Relaxed crystal structures

Ba10Cu5O17 (P-1), relaxed in r2SCAN:
{"group": "P-1", "cell": {"a": 5.706, "b": 8.989, "c": 10.693, "alpha": 93.84, "beta": 91.66, "gamma": 107.14}, "sites": [["Ba", "2i", 0.0351, 0.0303, 0.684], ["Ba", "2i", 0.1995, 0.3734, 0.9109], ["Ba", "2i", 0.2185, 0.4288, 0.2831], ["Ba", "2i", 0.3956, 0.7729, 0.5127], ["Ba", "2i", 0.4111, 0.8253, 0.882], ["Cu", "1a", 0, 0, 0], ["Cu", "2i", 0.2073, 0.3988, 0.6009], ["Cu", "2i", 0.3834, 0.7929, 0.2059], ["O", "1h", 0.5, 0.5, 0.5], ["O", "2i", 0.0777, 0.6918, 0.3072], ["O", "2i", 0.0885, 0.1759, 0.1161], ["O", "2i", 0.0988, 0.229, 0.4747], ["O", "2i", 0.2787, 0.0855, 0.9139], ["O", "2i", 0.2799, 0.5842, 0.711], ["O", "2i", 0.285, 0.6321, 0.0748], ["O", "2i", 0.4105, 0.2968, 0.7037], ["O", "2i", 0.4525, 0.9812, 0.3089]]}

Ba10Cu5O17 (Immm), relaxed in r2SCAN:
{"group": "Immm", "cell": {"a": 4.011, "b": 19.771, "c": 13.005}, "sites": [["Ba", "4i", 0, 0, 0.3494], ["Ba", "8l", 0, 0.1966, 0.3511], ["Ba", "8l", 0, 0.3984, 0.364], ["Cu", "2a", 0, 0, 0], ["Cu", "4g", 0, 0.2047, 0], ["Cu", "4g", 0, 0.4028, 0], ["O", "2b", 0, 0.5, 0.5], ["O", "4h", 0, 0.2872, 0.5], ["O", "4h", 0, 0.0971, 0.5], ["O", "4g", 0, 0.0964, 0], ["O", "4i", 0, 0, 0.1513], ["O", "8l", 0, 0.2104, 0.1458], ["O", "8l", 0, 0.4028, 0.1443]]}
